Relaxed point defects in Ta3Ti5N8 (Im-3m)

Each is one defect in a periodic cell, named by the atoms that it adds and removes. Nearby atoms may have rearranged, and its site needn't be the most stable one. Unless it was free, the lattice is the bulk crystal's, which may come from another functional.

One N vacancy (N31Ta12Ti20), relaxed in r2SCAN:
63
Lattice="0 0 -8.6046 0 8.6046 0 8.6046 8.6046 -8.6046" pbc="T T T"
N 6.479 6.479 -12.907
Ti 6.467 8.605 -12.907
N 6.479 10.73 -12.907
Ta 6.501 12.907 -12.907
Ti 6.433 6.433 -10.777
N 6.429 8.605 -10.781
Ti 6.433 10.777 -10.777
Ta 4.302 4.302 -10.708
N 4.302 6.479 -10.73
Ti 4.302 8.605 -10.743
N 4.302 10.73 -10.73
N 6.479 12.907 -10.73
N 2.176 2.176 -8.605
Ti 2.138 4.302 -8.605
N 4.302 4.302 -8.605
N 2.176 6.429 -8.605
N 6.429 6.429 -8.605
Ti 4.302 6.467 -8.605
Ta 2.06 8.605 -8.605
N 4.302 8.605 -8.605
Ta 6.545 8.605 -8.605
Ti 4.302 10.743 -8.605
N 6.429 10.781 -8.605
Ti 6.467 12.907 -8.605
Ta 0 0 -6.545
Ti 0 4.302 -6.467
N 2.125 4.302 -6.479
Ta 4.302 4.302 -6.501
N 4.302 6.479 -6.479
Ti 4.302 8.605 -6.467
N 4.302 10.73 -6.479
N 6.479 12.907 -6.479
N 0 2.176 -6.429
Ti 2.172 2.172 -6.433
N 0 6.429 -6.429
Ti 2.172 6.433 -6.433
Ti 6.433 6.433 -6.433
N 2.176 8.605 -6.429
N 6.429 8.605 -6.429
Ti 6.433 10.777 -6.433
N 0 0 -4.302
Ti 0 2.138 -4.302
N 2.125 2.125 -4.302
N 0 4.302 -4.302
Ta 2.103 4.302 -4.302
N 4.302 4.302 -4.302
Ti 0 6.467 -4.302
N 2.125 6.479 -4.302
Ta 4.302 6.501 -4.302
Ti 2.138 8.605 -4.302
N 4.302 8.605 -4.302
Ta 4.302 10.708 -4.302
N 0 2.176 -2.176
Ti 2.172 2.172 -2.172
N 0 6.429 -2.176
Ti 2.172 6.433 -2.172
N 2.176 8.605 -2.176
Ta 0 0 -2.06
Ti 0 4.302 -2.138
N 2.125 4.302 -2.125
Ta 0 2.06 0
N 0 4.302 0
Ta 0 6.545 0
